Relaxed structures from a DFT study of an adlayer of EtCp on Al/Ni-terminated NiAl(110)

They can include metastable forms and reference structures, such as a clean host or a free molecule. Learned potentials proposed many of the starting structures, and made any amorphous part.

A slab (Al56C14H18Ni56), relaxed in rev-vdW-DF2 with the first 56 atoms held:
144
Lattice="14.112 0 0 -4.704 11.6418 0 0 0 25" pbc="T T F"
Ni 0 0 6
Ni 7.056 0 6
Al 4.704 0.832 6
Al 11.76 0.832 6
Ni 2.352 1.663 6
Ni 9.408 1.663 6
Al 0 2.495 6
Al 7.056 2.495 6
Ni 4.704 3.326 6
Ni 11.76 3.326 6
Al 2.352 4.158 6
Al 9.408 4.158 6
Ni 0 4.989 6
Ni 7.056 4.989 6
Al -2.352 5.821 6
Al 4.704 5.821 6
Ni 2.352 6.652 6
Ni 9.408 6.652 6
Al 0 7.484 6
Al 7.056 7.484 6
Ni -2.352 8.316 6
Ni 4.704 8.316 6
Al 2.352 9.147 6
Al 9.408 9.147 6
Ni 0 9.979 6
Ni 7.056 9.979 6
Al -2.352 10.81 6
Al 4.704 10.81 6
Ni 3.528 0 8.037
Ni 10.584 0 8.037
Al 1.176 0.832 8.037
Al 8.232 0.832 8.037
Ni 5.88 1.663 8.037
Ni 12.936 1.663 8.037
Al 3.528 2.495 8.037
Al 10.584 2.495 8.037
Ni 1.176 3.326 8.037
Ni 8.232 3.326 8.037
Al -1.176 4.158 8.037
Al 5.88 4.158 8.037
Ni 3.528 4.989 8.037
Ni 10.584 4.989 8.037
Al 1.176 5.821 8.037
Al 8.232 5.821 8.037
Ni -1.176 6.652 8.037
Ni 5.88 6.652 8.037
Al 3.528 7.484 8.037
Al 10.584 7.484 8.037
Ni 1.176 8.316 8.037
Ni 8.232 8.316 8.037
Al -1.176 9.147 8.037
Al 5.88 9.147 8.037
Ni -3.528 9.979 8.037
Ni 3.528 9.979 8.037
Al 1.176 10.81 8.037
Al 8.232 10.81 8.037
Al 4.687 0.834 10.047
Ni 2.344 1.688 10.006
Al 7.04 2.485 10.045
Al 9.411 4.176 10.034
Ni 0.009 4.997 10.008
Ni 9.408 6.664 10.018
Ni -2.351 8.338 10.036
Ni 4.694 8.294 10.041
Al 2.33 9.152 10.044
Al -2.35 10.833 10.045
Ni 2.329 11.626 10.023
Ni 14.081 0.017 10.106
Ni 9.412 1.658 10.067
Al -0.01 2.497 10.085
Ni 11.784 3.325 10.074
Ni 4.697 3.35 10.099
Al 2.372 4.182 10.094
Ni 7.029 4.992 10.076
Al -2.348 5.843 10.05
Al 4.704 5.82 10.123
Ni 2.356 6.643 10.066
Al -0.009 7.493 10.052
Al 7.035 7.478 10.07
Al 9.413 9.154 10.057
Ni -0.007 9.986 10.05
Ni 7.066 10.011 10.104
Al 4.705 10.821 10.085
Al 11.754 0.836 10.16
Ni 8.238 3.333 11.937
Ni 3.529 0.002 11.996
Ni 5.828 1.642 11.969
Ni 1.174 3.366 11.975
Ni 10.594 5.027 11.965
Ni -1.2 6.707 11.99
Ni 1.137 8.334 11.984
Ni 8.232 8.306 11.957
Ni -3.483 9.998 11.96
Ni 3.463 9.975 11.978
Al 8.134 0.844 12.117
Al 1.222 0.861 12.12
Al 3.494 2.475 12.134
Al 10.553 2.562 12.103
Al -1.156 4.26 12.129
Al 8.267 5.827 12.106
Al 1.109 5.852 12.143
Ni 5.88 6.681 12.143
Al 3.454 7.552 12.105
Al 5.837 9.155 12.067
Ni 10.465 0.018 12.179
Ni 12.954 1.786 12.17
Al 5.928 4.087 12.216
Ni 3.524 5.038 12.173
Al 10.574 7.511 12.179
Al -1.185 9.167 12.208
Al 1.154 10.81 12.218
Al 8.29 10.753 12.218
C 10.704 1.009 14.095
C 13.055 1.049 14.149
C 11.894 1.892 14.07
C 4.083 6.149 14.064
C 6.469 11.302 14.198
C 3.905 4.731 14.262
C 5.508 6.455 14.252
C 7.937 11.281 14.273
H 3.312 6.868 14.37
H 9.748 1.339 14.505
H 11.87 2.899 14.492
H 8.121 8.455 14.486
H -0.115 1.397 14.576
C 5.202 4.194 14.629
H 2.965 4.275 14.57
H 8.258 5.619 14.57
H 5.832 7.423 14.635
H 5.847 10.497 14.591
C 6.143 5.234 14.693
H 8.007 3.11 14.769
H 5.377 3.163 14.935
H 9.748 10.349 14.96
C 7.523 5.164 15.269
C 8.689 10.406 15.27
C 8.136 8.998 15.451
C 8.001 3.768 15.653
H 7.111 9.012 15.855
H 9.024 3.81 16.054
H 8.762 8.423 16.148
H 7.542 5.833 16.151
H 8.679 10.925 16.249
H 7.352 3.314 16.417

A slab (Al56C14H18Ni56), relaxed in rev-vdW-DF2 with the first 56 atoms held:
144
Lattice="14.112 0 0 -4.704 11.6418 0 0 0 25" pbc="T T F"
Ni 0 0 6
Ni 7.056 0 6
Al 4.704 0.832 6
Al 11.76 0.832 6
Ni 2.352 1.663 6
Ni 9.408 1.663 6
Al 0 2.495 6
Al 7.056 2.495 6
Ni 4.704 3.326 6
Ni 11.76 3.326 6
Al 2.352 4.158 6
Al 9.408 4.158 6
Ni 0 4.989 6
Ni 7.056 4.989 6
Al -2.352 5.821 6
Al 4.704 5.821 6
Ni 2.352 6.652 6
Ni 9.408 6.652 6
Al 0 7.484 6
Al 7.056 7.484 6
Ni -2.352 8.316 6
Ni 4.704 8.316 6
Al 2.352 9.147 6
Al 9.408 9.147 6
Ni 0 9.979 6
Ni 7.056 9.979 6
Al -2.352 10.81 6
Al 4.704 10.81 6
Ni 3.528 0 8.037
Ni 10.584 0 8.037
Al 1.176 0.832 8.037
Al 8.232 0.832 8.037
Ni 5.88 1.663 8.037
Ni 12.936 1.663 8.037
Al 3.528 2.495 8.037
Al 10.584 2.495 8.037
Ni 1.176 3.326 8.037
Ni 8.232 3.326 8.037
Al -1.176 4.158 8.037
Al 5.88 4.158 8.037
Ni 3.528 4.989 8.037
Ni 10.584 4.989 8.037
Al 1.176 5.821 8.037
Al 8.232 5.821 8.037
Ni -1.176 6.652 8.037
Ni 5.88 6.652 8.037
Al 3.528 7.484 8.037
Al 10.584 7.484 8.037
Ni 1.176 8.316 8.037
Ni 8.232 8.316 8.037
Al -1.176 9.147 8.037
Al 5.88 9.147 8.037
Ni -3.528 9.979 8.037
Ni 3.528 9.979 8.037
Al 1.176 10.81 8.037
Al 8.232 10.81 8.037
Ni -0.001 0.003 10.042
Al 11.763 0.833 10.047
Ni 2.35 1.664 10.047
Ni 9.418 1.674 10.009
Ni 4.704 3.319 10.037
Al 2.339 4.154 10.04
Ni -0.04 5.007 10.041
Ni 7.066 4.988 10.019
Al 7.058 7.488 10.022
Al 9.405 9.159 10.049
Ni 7.057 9.985 10.014
Al -2.353 10.816 10.04
Al 4.702 0.838 10.053
Al 0.002 2.484 10.054
Al 7.059 2.501 10.05
Ni 11.744 3.34 10.065
Al 9.427 4.173 10.106
Al 4.708 5.81 10.059
Al 11.738 5.816 10.115
Ni 2.354 6.682 10.113
Ni 9.431 6.654 10.087
Al -0.004 7.482 10.112
Ni -2.36 8.289 10.063
Ni 4.672 8.318 10.102
Ni 0.018 9.959 10.055
Al 4.699 10.808 10.088
Ni 2.371 11.628 10.073
Al 2.355 9.145 10.155
Ni 5.931 6.654 11.945
Ni 8.215 8.318 11.95
Ni 3.513 0.016 11.979
Ni 10.626 0.015 11.982
Ni 12.931 1.634 11.986
Ni 5.88 1.685 11.978
Ni 1.184 3.304 11.99
Ni 8.208 3.328 11.987
Ni 3.52 4.929 11.957
Ni -3.539 10.025 11.968
Al 8.261 0.909 12.122
Al 10.572 2.446 12.143
Al -1.137 4.074 12.098
Al 1.171 5.76 12.091
Al 8.212 5.811 12.117
Ni -1.227 6.638 12.116
Al -1.223 9.192 12.08
Al 5.922 9.16 12.107
Al 1.14 10.868 12.104
Al 1.169 0.839 12.205
Al 3.533 2.479 12.194
Al 5.883 4.167 12.179
Ni 10.604 4.958 12.218
Al 3.599 7.393 12.213
Al 10.53 7.582 12.206
Ni 1.11 8.303 12.175
Ni 3.55 10.096 12.168
Al 8.233 10.799 12.196
C 11.843 5.17 14.07
C 1.325 9.25 14.092
C 3.677 9.376 14.145
C 2.485 10.176 14.066
C -1.668 6.509 14.158
C 1.849 7.92 14.187
C 3.316 7.952 14.266
H -1.694 4.278 14.357
C 10.441 5.284 14.377
H 3.529 5.125 14.523
H 8.114 7.136 14.519
H 0.364 9.548 14.514
H 2.425 11.18 14.492
H -0.671 6.631 14.589
H 1.278 7.081 14.583
C -2.748 7.384 14.595
H 4.604 9.761 14.576
H 9.807 4.45 14.678
C 10.185 6.654 14.769
H 5.15 7.048 14.93
H -2.62 8.435 14.854
H 9.228 9.294 15.148
C 4.096 7.098 15.261
C 8.885 7.152 15.319
C 3.562 5.686 15.473
H 2.545 5.689 15.895
C 8.941 8.556 15.913
H 8.533 6.422 16.071
H 4.208 5.13 16.168
H 4.1 7.633 16.232
H 7.955 8.849 16.302
H 9.665 8.616 16.74

A slab (Al56C21H27Ni56), relaxed in rev-vdW-DF2 with the first 56 atoms held:
160
Lattice="14.112 0 0 -4.704 11.6418 0 0 0 25" pbc="T T F"
Ni 0 0 6
Ni 7.056 0 6
Al 4.704 0.832 6
Al 11.76 0.832 6
Ni 2.352 1.663 6
Ni 9.408 1.663 6
Al 0 2.495 6
Al 7.056 2.495 6
Ni 4.704 3.326 6
Ni 11.76 3.326 6
Al 2.352 4.158 6
Al 9.408 4.158 6
Ni 0 4.989 6
Ni 7.056 4.989 6
Al -2.352 5.821 6
Al 4.704 5.821 6
Ni 2.352 6.652 6
Ni 9.408 6.652 6
Al 0 7.484 6
Al 7.056 7.484 6
Ni -2.352 8.316 6
Ni 4.704 8.316 6
Al 2.352 9.147 6
Al 9.408 9.147 6
Ni 0 9.979 6
Ni 7.056 9.979 6
Al -2.352 10.81 6
Al 4.704 10.81 6
Ni 3.528 0 8.037
Ni 10.584 0 8.037
Al 1.176 0.832 8.037
Al 8.232 0.832 8.037
Ni 5.88 1.663 8.037
Ni 12.936 1.663 8.037
Al 3.528 2.495 8.037
Al 10.584 2.495 8.037
Ni 1.176 3.326 8.037
Ni 8.232 3.326 8.037
Al -1.176 4.158 8.037
Al 5.88 4.158 8.037
Ni 3.528 4.989 8.037
Ni 10.584 4.989 8.037
Al 1.176 5.821 8.037
Al 8.232 5.821 8.037
Ni -1.176 6.652 8.037
Ni 5.88 6.652 8.037
Al 3.528 7.484 8.037
Al 10.584 7.484 8.037
Ni 1.176 8.316 8.037
Ni 8.232 8.316 8.037
Al -1.176 9.147 8.037
Al 5.88 9.147 8.037
Ni -3.528 9.979 8.037
Ni 3.528 9.979 8.037
Al 1.176 10.81 8.037
Al 8.232 10.81 8.037
Al 11.769 0.824 10.045
Al 0 2.483 10.034
Ni 0.01 4.976 10.007
Al -0.008 7.47 10.006
Ni -2.353 8.314 9.989
Al 2.355 9.128 10.042
Al 9.42 9.152 10.022
Ni 7.081 9.986 10.026
Al 4.721 10.807 10.011
Ni 9.403 11.633 10.029
Al 4.697 0.811 10.148
Ni 2.352 1.628 10.062
Ni 9.406 1.692 10.054
Al 7.071 2.489 10.086
Ni 4.71 3.308 10.091
Ni 11.763 3.347 10.07
Al 2.36 4.148 10.063
Al 9.427 4.171 10.148
Ni 7.104 5.024 10.118
Al 4.7 5.807 10.087
Al 11.759 5.815 10.079
Ni 2.362 6.617 10.073
Ni 9.405 6.636 10.092
Al 7.042 7.487 10.097
Ni 4.708 8.28 10.087
Ni 0.011 9.985 10.088
Al -2.338 10.811 10.094
Ni 2.308 11.633 10.084
Ni 1.123 8.246 11.927
Ni 3.59 9.968 11.918
Ni 12.934 1.66 11.974
Ni 1.164 3.281 11.966
Al 5.932 4.153 12.018
Ni -1.126 6.667 11.962
Ni 8.296 8.392 11.954
Ni -3.574 9.972 11.98
Ni 5.899 11.615 11.966
Al 8.271 0.747 12.054
Al 1.09 0.817 12.142
Ni 5.91 1.715 12.149
Al 10.64 2.435 12.093
Al 3.487 2.47 12.079
Al -1.091 4.147 12.126
Ni 3.5 4.933 12.11
Al 1.149 5.779 12.116
Ni 5.812 6.639 12.123
Al 10.629 7.534 12.089
Al -1.211 9.108 12.093
Al 5.921 9.168 12.114
Ni 8.29 3.216 12.161
Ni 10.738 5.023 12.183
Al 8.249 5.933 12.196
Al 3.449 7.548 12.191
Al 1.236 10.679 12.192
Al 8.223 10.826 12.225
Ni -1.306 11.628 12.215
C 9.432 3.11 14.037
C 5.258 5.528 13.992
C 6.064 0.92 14.139
C 3.717 1.044 14.092
C 4.971 1.844 14.063
C 8.225 3.89 14.122
C 10.577 4.053 14.097
C 3.847 5.178 14.212
C 8.59 5.32 14.208
C 10.067 5.383 14.233
C 5.388 6.959 14.196
C 0.831 11.199 14.222
C -0.639 11.294 14.236
H 6.046 4.855 14.338
H 7.046 1.184 14.537
H 2.8 1.444 14.534
H 9.506 2.109 14.47
H 5.017 2.834 14.517
H 11.54 3.749 14.512
H 6.312 7.444 14.51
H 7.339 3.481 14.612
H 3.543 4.204 14.599
H 1.116 5.799 14.628
C 4.079 7.444 14.602
C 3.184 6.367 14.683
H 10.434 7.46 14.703
H 1.091 8.295 14.698
H -2.241 6.429 14.75
H -1.24 9.287 14.758
H 1.343 10.448 14.828
H -2.546 10.47 14.792
H 8.029 5.983 14.877
H 3.876 8.466 14.919
C 10.797 6.457 15.004
C -1.481 10.329 15.04
C 1.817 6.35 15.291
C 1.227 7.712 15.624
H 0.241 7.602 16.1
H 1.877 5.724 16.202
H 1.874 8.28 16.311
C 10.602 6.294 16.519
C -1.255 10.506 16.549
H 9.541 6.372 16.799
H -0.202 10.336 16.821
H 10.972 5.316 16.86
H -1.528 11.522 16.871
H 11.153 7.077 17.062
H -1.872 9.792 17.116

A slab (Al56C21H27Ni56), relaxed in rev-vdW-DF2 with the first 56 atoms held:
160
Lattice="14.112 0 0 -4.704 11.6418 0 0 0 25" pbc="T T F"
Ni 0 0 6
Ni 7.056 0 6
Al 4.704 0.832 6
Al 11.76 0.832 6
Ni 2.352 1.663 6
Ni 9.408 1.663 6
Al 0 2.495 6
Al 7.056 2.495 6
Ni 4.704 3.326 6
Ni 11.76 3.326 6
Al 2.352 4.158 6
Al 9.408 4.158 6
Ni 0 4.989 6
Ni 7.056 4.989 6
Al -2.352 5.821 6
Al 4.704 5.821 6
Ni 2.352 6.652 6
Ni 9.408 6.652 6
Al 0 7.484 6
Al 7.056 7.484 6
Ni -2.352 8.316 6
Ni 4.704 8.316 6
Al 2.352 9.147 6
Al 9.408 9.147 6
Ni 0 9.979 6
Ni 7.056 9.979 6
Al -2.352 10.81 6
Al 4.704 10.81 6
Ni 3.528 0 8.037
Ni 10.584 0 8.037
Al 1.176 0.832 8.037
Al 8.232 0.832 8.037
Ni 5.88 1.663 8.037
Ni 12.936 1.663 8.037
Al 3.528 2.495 8.037
Al 10.584 2.495 8.037
Ni 1.176 3.326 8.037
Ni 8.232 3.326 8.037
Al -1.176 4.158 8.037
Al 5.88 4.158 8.037
Ni 3.528 4.989 8.037
Ni 10.584 4.989 8.037
Al 1.176 5.821 8.037
Al 8.232 5.821 8.037
Ni -1.176 6.652 8.037
Ni 5.88 6.652 8.037
Al 3.528 7.484 8.037
Al 10.584 7.484 8.037
Ni 1.176 8.316 8.037
Ni 8.232 8.316 8.037
Al -1.176 9.147 8.037
Al 5.88 9.147 8.037
Ni -3.528 9.979 8.037
Ni 3.528 9.979 8.037
Al 1.176 10.81 8.037
Al 8.232 10.81 8.037
Al 4.701 0.828 10.04
Ni 2.349 1.667 10.009
Al 0.007 2.51 10.033
Al 7.048 2.486 10.04
Al 9.411 4.161 10.019
Ni 0.001 4.989 10.016
Ni 7.033 5.008 10.038
Al -2.34 5.818 10.046
Al -0.004 7.488 10.017
Al 2.328 9.151 10.029
Ni -0.006 9.991 10.014
Ni 0.023 0.003 10.055
Ni 7.061 0.009 10.055
Al 11.739 0.839 10.084
Ni 9.403 1.656 10.145
Ni 4.674 3.334 10.065
Ni 11.764 3.318 10.051
Al 2.356 4.169 10.093
Al 4.692 5.815 10.14
Ni 2.377 6.65 10.104
Ni 9.425 6.694 10.077
Al 7.055 7.488 10.098
Ni -2.382 8.326 10.104
Ni 4.675 8.275 10.06
Al 9.412 9.157 10.141
Ni 7.066 9.981 10.067
Al -2.36 10.808 10.088
Al 4.712 10.833 10.059
Ni 8.242 3.317 11.935
Ni 10.59 4.965 11.938
Ni -1.137 6.671 11.947
Ni 1.132 8.32 11.944
Ni 3.472 10.001 11.91
Ni 3.559 0.022 11.983
Ni 5.853 1.654 11.97
Ni 12.986 1.712 11.954
Ni 1.136 3.325 11.988
Al 5.807 9.166 12.011
Ni 10.536 0.03 12.119
Al 1.205 0.899 12.132
Al 3.498 2.444 12.135
Al 5.912 4.102 12.084
Al 1.127 5.816 12.117
Al 8.275 5.776 12.056
Ni 5.924 6.629 12.149
Al -1.133 9.168 12.115
Al 8.227 10.869 12.064
Al 10.601 2.552 12.225
Al -1.176 4.191 12.19
Ni 3.494 4.907 12.181
Al 10.643 7.413 12.192
Al 3.449 7.567 12.202
Ni 8.147 8.36 12.16
Ni -3.483 10.077 12.172
Al 1.156 10.809 12.188
Al 8.166 0.852 12.297
C 4.515 4.822 14.102
C 5.716 5.689 14.072
C 5.261 7.048 14.15
C 8.813 7.973 14.139
C 8.389 9.346 14.06
C 9.613 10.187 14.083
C 3.371 5.676 14.201
C 10.279 7.91 14.249
C -3.375 9.303 14.182
C 10.143 0.212 14.283
C 3.797 7.079 14.265
H 5.789 10.834 14.442
C 10.96 1.375 14.505
H 12.049 1.393 14.477
H 4.539 3.81 14.511
H 6.67 5.357 14.48
H 5.878 7.856 14.549
H 7.459 9.695 14.514
H -4.498 11.193 14.506
C 8.784 0.606 14.626
H 2.414 5.339 14.602
H 8.183 7.187 14.561
H -2.412 9.617 14.59
H 7.001 3.006 14.654
H 3.269 11.542 14.811
C 10.126 2.434 14.927
H 10.613 5.895 14.912
H -2.08 6.925 15.003
H 2.029 8.067 14.989
H 3.462 9.083 14.957
C 8.798 1.953 15.053
H 10.466 3.443 15.155
C 10.943 6.914 15.182
C 3.113 8.063 15.196
C 7.614 2.729 15.538
H 8.533 4.701 15.71
H 6.971 2.065 16.141
C 7.976 3.982 16.334
H 7.072 4.487 16.707
C 10.64 7.197 16.66
C 3.373 7.748 16.676
H 2.998 6.748 16.941
H 9.559 7.15 16.862
H 4.45 7.772 16.905
H -3.12 8.198 16.953
H 8.61 3.738 17.2
H 11.137 6.46 17.308
H 2.873 8.482 17.326

A slab (Al56C21H27Ni56), relaxed in rev-vdW-DF2 with the first 56 atoms held:
160
Lattice="14.112 0 0 -4.704 11.6418 0 0 0 25" pbc="T T F"
Ni 0 0 6
Ni 7.056 0 6
Al 4.704 0.832 6
Al 11.76 0.832 6
Ni 2.352 1.663 6
Ni 9.408 1.663 6
Al 0 2.495 6
Al 7.056 2.495 6
Ni 4.704 3.326 6
Ni 11.76 3.326 6
Al 2.352 4.158 6
Al 9.408 4.158 6
Ni 0 4.989 6
Ni 7.056 4.989 6
Al -2.352 5.821 6
Al 4.704 5.821 6
Ni 2.352 6.652 6
Ni 9.408 6.652 6
Al 0 7.484 6
Al 7.056 7.484 6
Ni -2.352 8.316 6
Ni 4.704 8.316 6
Al 2.352 9.147 6
Al 9.408 9.147 6
Ni 0 9.979 6
Ni 7.056 9.979 6
Al -2.352 10.81 6
Al 4.704 10.81 6
Ni 3.528 0 8.037
Ni 10.584 0 8.037
Al 1.176 0.832 8.037
Al 8.232 0.832 8.037
Ni 5.88 1.663 8.037
Ni 12.936 1.663 8.037
Al 3.528 2.495 8.037
Al 10.584 2.495 8.037
Ni 1.176 3.326 8.037
Ni 8.232 3.326 8.037
Al -1.176 4.158 8.037
Al 5.88 4.158 8.037
Ni 3.528 4.989 8.037
Ni 10.584 4.989 8.037
Al 1.176 5.821 8.037
Al 8.232 5.821 8.037
Ni -1.176 6.652 8.037
Ni 5.88 6.652 8.037
Al 3.528 7.484 8.037
Al 10.584 7.484 8.037
Ni 1.176 8.316 8.037
Ni 8.232 8.316 8.037
Al -1.176 9.147 8.037
Al 5.88 9.147 8.037
Ni -3.528 9.979 8.037
Ni 3.528 9.979 8.037
Al 1.176 10.81 8.037
Al 8.232 10.81 8.037
Ni 0.021 0.006 10.046
Al 4.697 0.828 10.046
Ni 2.351 1.667 10.019
Al 0.015 2.514 10.031
Al 7.051 2.483 10.044
Al 9.407 4.167 10.035
Ni 0.004 4.996 10.022
Ni 7.026 5.011 10.041
Al -2.348 5.824 10.041
Al -0.005 7.49 10.029
Ni 4.692 8.288 10.049
Al 2.332 9.15 10.027
Ni -0.012 9.988 10.024
Ni 7.058 0.001 10.057
Al 11.74 0.846 10.084
Ni 4.681 3.334 10.064
Ni 11.764 3.326 10.059
Al 2.368 4.173 10.11
Al 4.685 5.815 10.115
Ni 2.37 6.65 10.084
Ni 9.399 6.686 10.067
Al 7.05 7.488 10.098
Ni -2.375 8.329 10.082
Al 9.415 9.159 10.115
Ni 7.066 9.983 10.069
Al -2.373 10.804 10.11
Al 4.711 10.83 10.077
Ni 9.409 1.659 10.152
Ni 3.465 9.977 11.933
Ni 3.549 0.016 11.991
Ni 5.855 1.644 11.979
Ni 12.996 1.732 11.95
Ni 1.144 3.334 11.992
Ni 8.241 3.317 11.953
Ni 10.594 4.993 11.957
Ni -1.167 6.676 11.958
Ni 1.152 8.321 11.954
Al 5.834 9.157 12.044
Al 8.235 10.897 12.045
Ni 10.564 0.018 12.136
Al 1.205 0.893 12.144
Al 3.504 2.455 12.145
Al 5.914 4.079 12.082
Al 1.141 5.823 12.12
Al 8.244 5.78 12.093
Ni 5.854 6.634 12.111
Ni 8.213 8.345 12.112
Al -1.153 9.168 12.124
Al 10.6 2.558 12.236
Al -1.172 4.205 12.191
Ni 3.538 4.976 12.218
Al 10.609 7.422 12.182
Al 3.474 7.565 12.199
Ni -3.543 10.007 12.22
Al 1.153 10.803 12.195
Al 8.173 0.84 12.271
C 4.792 5.153 14.069
C 9.265 9.871 14.062
C 5.451 6.463 14.166
C 8.573 8.578 14.167
C 10.291 0.254 14.291
H 5.323 4.231 14.342
H 8.761 10.807 14.343
C 3.397 5.325 14.379
C -3.455 9.663 14.373
C 10.969 1.511 14.494
H 12.051 1.645 14.481
H 1.143 7.232 14.531
H -1.258 7.675 14.518
H 6.068 10.933 14.477
C 8.901 0.495 14.633
H 6.465 6.542 14.565
C 4.414 7.379 14.614
C 9.584 7.639 14.617
H 7.557 8.525 14.569
H 6.718 2.398 14.743
H 2.73 4.517 14.678
H -2.771 10.454 14.68
C 3.201 6.703 14.776
C -3.295 8.278 14.77
H 3.458 11.349 14.784
C 10.02 2.469 14.911
H 9.386 6.597 14.869
H 4.585 8.425 14.87
C 8.752 1.839 15.036
H 10.236 3.514 15.126
H 7.971 4.545 15.134
H 11.617 5.58 15.081
H 2.302 9.37 15.069
C 1.921 7.251 15.325
C -2.032 7.689 15.316
C 7.487 2.467 15.54
C -2.18 6.277 15.875
C 2.021 8.671 15.873
C 7.65 3.918 15.984
H 1.557 6.556 16.105
H -1.639 8.374 16.09
H -1.22 5.913 16.27
H 1.052 9.003 16.273
H 7.098 1.858 16.376
H 6.705 4.326 16.369
H 11.19 6.238 16.688
H 2.768 8.745 16.678
H 8.406 4.013 16.778

A slab (Al56C21H27Ni56), relaxed in rev-vdW-DF2 with the first 56 atoms held:
160
Lattice="14.112 0 0 -4.704 11.6418 0 0 0 25" pbc="T T F"
Ni 0 0 6
Ni 7.056 0 6
Al 4.704 0.832 6
Al 11.76 0.832 6
Ni 2.352 1.663 6
Ni 9.408 1.663 6
Al 0 2.495 6
Al 7.056 2.495 6
Ni 4.704 3.326 6
Ni 11.76 3.326 6
Al 2.352 4.158 6
Al 9.408 4.158 6
Ni 0 4.989 6
Ni 7.056 4.989 6
Al -2.352 5.821 6
Al 4.704 5.821 6
Ni 2.352 6.652 6
Ni 9.408 6.652 6
Al 0 7.484 6
Al 7.056 7.484 6
Ni -2.352 8.316 6
Ni 4.704 8.316 6
Al 2.352 9.147 6
Al 9.408 9.147 6
Ni 0 9.979 6
Ni 7.056 9.979 6
Al -2.352 10.81 6
Al 4.704 10.81 6
Ni 3.528 0 8.037
Ni 10.584 0 8.037
Al 1.176 0.832 8.037
Al 8.232 0.832 8.037
Ni 5.88 1.663 8.037
Ni 12.936 1.663 8.037
Al 3.528 2.495 8.037
Al 10.584 2.495 8.037
Ni 1.176 3.326 8.037
Ni 8.232 3.326 8.037
Al -1.176 4.158 8.037
Al 5.88 4.158 8.037
Ni 3.528 4.989 8.037
Ni 10.584 4.989 8.037
Al 1.176 5.821 8.037
Al 8.232 5.821 8.037
Ni -1.176 6.652 8.037
Ni 5.88 6.652 8.037
Al 3.528 7.484 8.037
Al 10.584 7.484 8.037
Ni 1.176 8.316 8.037
Ni 8.232 8.316 8.037
Al -1.176 9.147 8.037
Al 5.88 9.147 8.037
Ni -3.528 9.979 8.037
Ni 3.528 9.979 8.037
Al 1.176 10.81 8.037
Al 8.232 10.81 8.037
Al 4.697 0.817 10.03
Al 11.769 0.841 10.036
Ni 2.354 1.658 10.009
Al 0.005 2.5 10.039
Ni 0.009 4.978 10.013
Al -2.329 5.816 10.032
Al 0.002 7.479 10.016
Al 2.34 9.149 10.043
Ni -0.002 9.978 10.011
Ni 7.079 9.96 10.039
Al 4.702 10.806 10.019
Ni 7.055 0.009 10.051
Ni 9.41 1.667 10.136
Al 7.076 2.487 10.084
Ni 4.681 3.325 10.053
Ni 11.756 3.32 10.05
Al 9.4 4.136 10.065
Al 2.362 4.16 10.089
Ni 7.046 4.989 10.07
Al 4.701 5.809 10.141
Ni 2.382 6.642 10.102
Ni 9.438 6.696 10.071
Al 7.058 7.479 10.099
Ni -2.383 8.312 10.103
Ni 4.687 8.271 10.076
Al 9.422 9.155 10.15
Al -2.36 10.797 10.096
Ni -4.674 11.636 10.063
Ni 10.579 0.012 11.931
Ni 10.641 4.973 11.918
Ni -1.133 6.649 11.949
Ni 1.136 8.297 11.943
Ni 3.519 10.003 11.933
Ni 3.57 0.002 11.983
Ni 5.83 1.61 11.952
Ni 12.965 1.673 11.964
Ni 1.147 3.305 11.983
Al 8.303 5.795 12.024
Al 1.207 0.883 12.137
Al 3.5 2.425 12.134
Ni 8.27 3.281 12.126
Al 5.886 4.09 12.069
Al 1.134 5.801 12.115
Ni 8.177 8.347 12.149
Al -1.13 9.15 12.102
Al 5.831 9.194 12.052
Al 8.205 10.867 12.084
Al 8.22 0.774 12.232
Al -1.154 4.161 12.179
Ni 3.491 4.887 12.174
Ni 5.957 6.61 12.158
Al 10.667 7.402 12.221
Al 3.467 7.554 12.189
Ni -3.485 10.072 12.207
Al 1.176 10.775 12.183
Al 10.652 2.479 12.266
C 4.52 4.791 14.085
C 5.728 5.654 14.066
C 5.278 7.017 14.139
C 8.376 9.301 14.071
C 9.587 10.159 14.12
C 3.378 5.653 14.179
C 3.811 7.054 14.245
C 8.819 7.939 14.16
C 8.596 2.974 14.28
C 10.279 7.923 14.268
C -3.377 9.316 14.285
H 8.074 3.92 14.431
H 4.537 3.784 14.508
H 6.665 5.325 14.52
H 8.196 7.132 14.549
H 7.423 9.644 14.48
H 9.555 11.169 14.537
H 11.948 0.356 14.624
H 6.911 1.512 14.565
C 7.986 1.696 14.558
C 10.003 2.823 14.609
H 2.423 5.321 14.59
H 5.892 7.82 14.553
H 10.692 3.662 14.71
H 10.8 7.153 14.842
H -1.293 9.089 14.791
H -1.861 10.762 14.776
H 3.456 9.061 14.924
C 8.989 0.813 14.995
H 2.04 8.023 14.982
C 10.227 1.505 15.062
C -2.151 9.737 15.057
H 12.865 2.594 15.168
C 3.127 8.037 15.178
H 4.141 11.403 15.242
C 11.527 0.905 15.494
C 12.566 1.913 15.981
H 11.327 0.146 16.27
H 13.478 1.402 16.326
C -2.394 9.647 16.572
C 3.406 7.739 16.657
H 12.178 2.518 16.815
H 3.053 6.734 16.934
H 4.484 7.786 16.877
H -2.654 8.623 16.877
H -3.218 10.31 16.875
H -1.492 9.949 17.123
H 2.897 8.468 17.306
